Relaxed structures: Fm-3m Li2Te(111) on R-3c Al2O3(01-12)

4 cells of Li2Te(111) on 3 of Al2O3(01-12), with [10-1] along [2-1-10]; the film is strained by +3.6% and −3.4% in the plane and +0.2% along its normal. The learned potential PET-MAD placed the film on the substrate, for up to three pairs of terminations. DFT then relaxed up to 6 Å on each side of the interface, with the rest of the substrate held and the rest of the film rigid, and the same atoms of each slab alone.

The interface (60 Al, 40 Li, 90 O and 20 Te atoms), relaxed in r2SCAN+rVV10:
210
Lattice="4.7491 0 0 0 15.3436 0 0 0 48" pbc="T T F"
O 3.141 1.017 6.89
O 3.983 3.575 6.892
O 3.141 6.132 6.89
O 3.983 8.689 6.892
O 3.141 11.246 6.89
O 3.983 13.803 6.892
Al 4.614 0.123 7.299
Al 2.51 2.68 7.299
Al 4.614 5.237 7.299
Al 2.51 7.795 7.299
Al 4.614 10.352 7.299
Al 2.51 12.909 7.299
O 0.93 1.597 7.805
O 1.445 4.154 7.805
O 0.93 6.712 7.805
O 1.445 9.268 7.805
O 0.93 11.826 7.805
O 1.445 14.383 7.805
Al 2.357 0.474 8.58
Al 0.019 3.032 8.581
Al 2.357 5.589 8.58
Al 0.019 8.146 8.581
Al 2.357 10.703 8.58
Al 0.019 13.261 8.581
O 3.11 2.291 9.03
O 4.014 4.849 9.03
O 3.11 7.406 9.03
O 4.014 9.964 9.03
O 3.11 12.521 9.03
O 4.014 15.078 9.03
O 1.638 0.562 10.306
O 0.736 3.118 10.307
O 1.638 5.676 10.306
O 0.736 8.232 10.307
O 1.638 10.791 10.306
O 0.736 13.347 10.307
Al 2.376 2.348 10.692
Al 4.748 4.905 10.693
Al 2.376 7.463 10.692
Al 4.748 10.02 10.693
Al 2.376 12.577 10.692
Al 4.748 15.134 10.693
O 3.829 1.233 11.4
O 3.295 3.791 11.4
O 3.829 6.348 11.4
O 3.295 8.905 11.4
O 3.829 11.462 11.4
O 3.295 14.02 11.4
Al 2.375 0.119 12.108
Al 0 2.676 12.108
Al 2.375 5.233 12.108
Al 0 7.79 12.108
Al 2.375 10.348 12.108
Al 0 12.905 12.108
O 1.647 1.909 12.463
O 0.727 4.466 12.463
O 1.647 7.023 12.463
O 0.727 9.58 12.463
O 1.647 12.138 12.463
O 0.727 14.695 12.463
O 3.102 0.206 13.809
O 4.022 2.763 13.809
O 3.102 5.32 13.809
O 4.022 7.878 13.809
O 3.102 10.435 13.809
O 4.022 12.992 13.809
Al 2.375 1.996 14.164
Al 0 4.553 14.164
Al 2.375 7.11 14.164
Al 0 9.668 14.164
Al 2.375 12.225 14.164
Al 0 14.782 14.164
O 0.92 0.881 14.872
O 1.454 3.438 14.872
O 0.92 5.996 14.872
O 1.454 8.553 14.872
O 0.92 11.11 14.872
O 1.454 13.667 14.872
Al 0 2.323 15.58
Al 2.375 4.881 15.58
Al 0 7.438 15.58
Al 2.375 9.995 15.58
Al 0 12.552 15.58
Al 2.375 15.11 15.58
O 3.102 1.556 15.935
O 4.022 4.114 15.935
O 3.102 6.671 15.935
O 4.022 9.228 15.935
O 3.102 11.785 15.935
O 4.022 14.343 15.935
O 0.727 2.411 17.281
O 1.647 4.968 17.281
O 0.727 7.525 17.281
O 1.647 10.082 17.281
O 0.727 12.64 17.281
O 1.647 15.197 17.281
Al 2.375 1.643 17.636
Al 0 4.201 17.636
Al 2.375 6.758 17.636
Al 0 9.315 17.636
Al 2.375 11.873 17.636
Al 0 14.43 17.636
O 3.83 0.529 18.347
O 3.295 3.079 18.345
O 3.829 5.635 18.327
O 3.289 8.201 18.318
O 3.828 10.76 18.323
O 3.298 13.318 18.336
Al 0.007 7.079 19.018
Al 2.365 9.642 19.028
Al 0.002 12.198 19.035
Al 0.001 1.966 19.072
Al 2.37 4.518 19.052
Al 2.383 14.758 19.062
O 1.644 6.306 19.426
O 0.72 8.88 19.411
O 1.641 11.439 19.412
O 0.738 13.992 19.429
O 1.65 1.202 19.455
O 0.726 3.751 19.452
O 3.082 4.565 20.733
O 4.02 7.136 20.656
O 3.075 9.724 20.694
O 4.026 12.256 20.712
O 3.112 14.812 20.748
O 4.039 2.025 20.772
Al 2.399 6.398 21.127
Al 4.709 8.994 21.108
Al 2.379 11.484 21.126
Al 0.029 14.077 21.138
Al 2.385 1.269 21.18
Al 4.726 3.809 21.166
O 0.943 0.142 21.94
O 1.437 7.815 21.862
O 0.932 10.396 21.87
O 1.479 12.926 21.889
O 1.442 2.714 21.997
O 0.925 5.271 21.953
Al 4.669 6.836 22.38
Al 4.673 11.851 22.418
Al 2.425 4.255 22.526
Al 2.402 9.282 22.515
Al 2.487 14.385 22.526
Al 4.7 1.609 22.595
O 3.942 8.443 22.734
O 3.243 5.888 22.806
O 4.063 13.554 22.84
O 3.122 0.766 22.884
O 3.937 3.322 22.903
O 3.167 10.977 22.856
Li 4.426 4.702 24.099
Li 2.702 2.078 24.29
Li 4.619 14.112 24.58
Li 3.079 10.688 24.736
Te 0.847 9.196 25.318
Te 0.311 1.286 25.523
Te 2.093 4.831 25.542
Te 2.312 13.127 25.555
Li 2.931 7.565 26.08
Li 0.342 11.627 26.533
Li 2.654 0.215 26.575
Li 4.589 3.734 26.647
Li 0.454 8.963 28.136
Li 2.434 5.122 28.329
Li 2.562 12.86 28.331
Li 0.282 1.289 28.394
Te 2.72 7.717 29.165
Te 2.632 0.079 29.311
Te 0.15 3.873 29.325
Te 0.208 11.562 29.263
Li 2.607 2.654 30.209
Li 0.232 6.49 30.209
Li 2.607 10.326 30.209
Li 0.232 14.162 30.209
Li 2.611 0.038 32.075
Li 0.236 3.874 32.075
Li 2.611 7.71 32.075
Li 0.236 11.546 32.075
Te 2.608 2.625 33.018
Te 0.234 6.461 33.018
Te 2.608 10.297 33.018
Te 0.234 14.133 33.018
Li 0.232 1.375 33.959
Li 2.607 5.211 33.959
Li 0.232 9.047 33.959
Li 2.607 12.883 33.959
Li 2.611 2.595 35.825
Li 0.236 6.431 35.825
Li 2.611 10.267 35.825
Li 0.236 14.103 35.825
Te 0.234 1.346 36.767
Te 2.608 5.182 36.767
Te 0.234 9.018 36.767
Te 2.608 12.854 36.767
Li 2.605 0.109 37.708
Li 0.231 3.945 37.708
Li 2.605 7.781 37.708
Li 0.231 11.617 37.708
Li 0.244 1.345 39.545
Li 2.618 5.181 39.545
Li 0.244 9.017 39.545
Li 2.618 12.853 39.545
Te 2.611 0.09 40.521
Te 0.236 3.926 40.521
Te 2.611 7.762 40.521
Te 0.236 11.598 40.521
Li 2.612 2.687 41.19
Li 0.238 6.523 41.19
Li 2.612 10.359 41.19
Li 0.238 14.194 41.19

The strained slab of Fm-3m Li2Te(111) alone (40 Li and 20 Te atoms), relaxed in r2SCAN+rVV10:
60
Lattice="4.7491 0 0 0 15.3436 0 0 0 30.24" pbc="T T F"
Li 2.61 2.545 6.967
Li 0.236 6.379 6.97
Li 2.615 10.217 6.966
Li 0.237 14.052 6.971
Te 0.235 1.305 7.628
Te 2.611 5.141 7.63
Te 0.239 8.977 7.627
Te 2.611 12.813 7.63
Li 2.614 0.047 8.608
Li 0.235 3.88 8.608
Li 2.606 7.717 8.605
Li 0.241 11.553 8.608
Li 0.23 1.291 10.434
Li 2.608 5.128 10.435
Li 0.235 8.963 10.434
Li 2.61 12.799 10.432
Te 2.605 0.05 11.386
Te 0.231 3.886 11.387
Te 2.606 7.722 11.385
Te 0.232 11.557 11.385
Li 2.606 2.653 12.292
Li 0.232 6.489 12.292
Li 2.606 10.325 12.292
Li 0.232 14.161 12.292
Li 2.61 0.038 14.158
Li 0.235 3.874 14.158
Li 2.61 7.71 14.158
Li 0.235 11.545 14.158
Te 2.607 2.624 15.101
Te 0.233 6.46 15.101
Te 2.607 10.296 15.101
Te 0.233 14.132 15.101
Li 0.232 1.375 16.042
Li 2.606 5.211 16.042
Li 0.232 9.047 16.042
Li 2.606 12.883 16.042
Li 2.61 2.595 17.908
Li 0.235 6.431 17.908
Li 2.61 10.267 17.908
Li 0.235 14.103 17.908
Te 0.233 1.346 18.851
Te 2.607 5.182 18.851
Te 0.233 9.018 18.851
Te 2.607 12.853 18.851
Li 2.605 0.109 19.792
Li 0.23 3.945 19.792
Li 2.605 7.78 19.792
Li 0.23 11.616 19.792
Li 0.243 1.345 21.628
Li 2.618 5.181 21.628
Li 0.243 9.017 21.628
Li 2.618 12.853 21.628
Te 2.61 0.09 22.604
Te 0.236 3.926 22.604
Te 2.61 7.762 22.604
Te 0.236 11.598 22.604
Li 2.611 2.686 23.274
Li 0.237 6.522 23.274
Li 2.611 10.358 23.274
Li 0.237 14.194 23.274
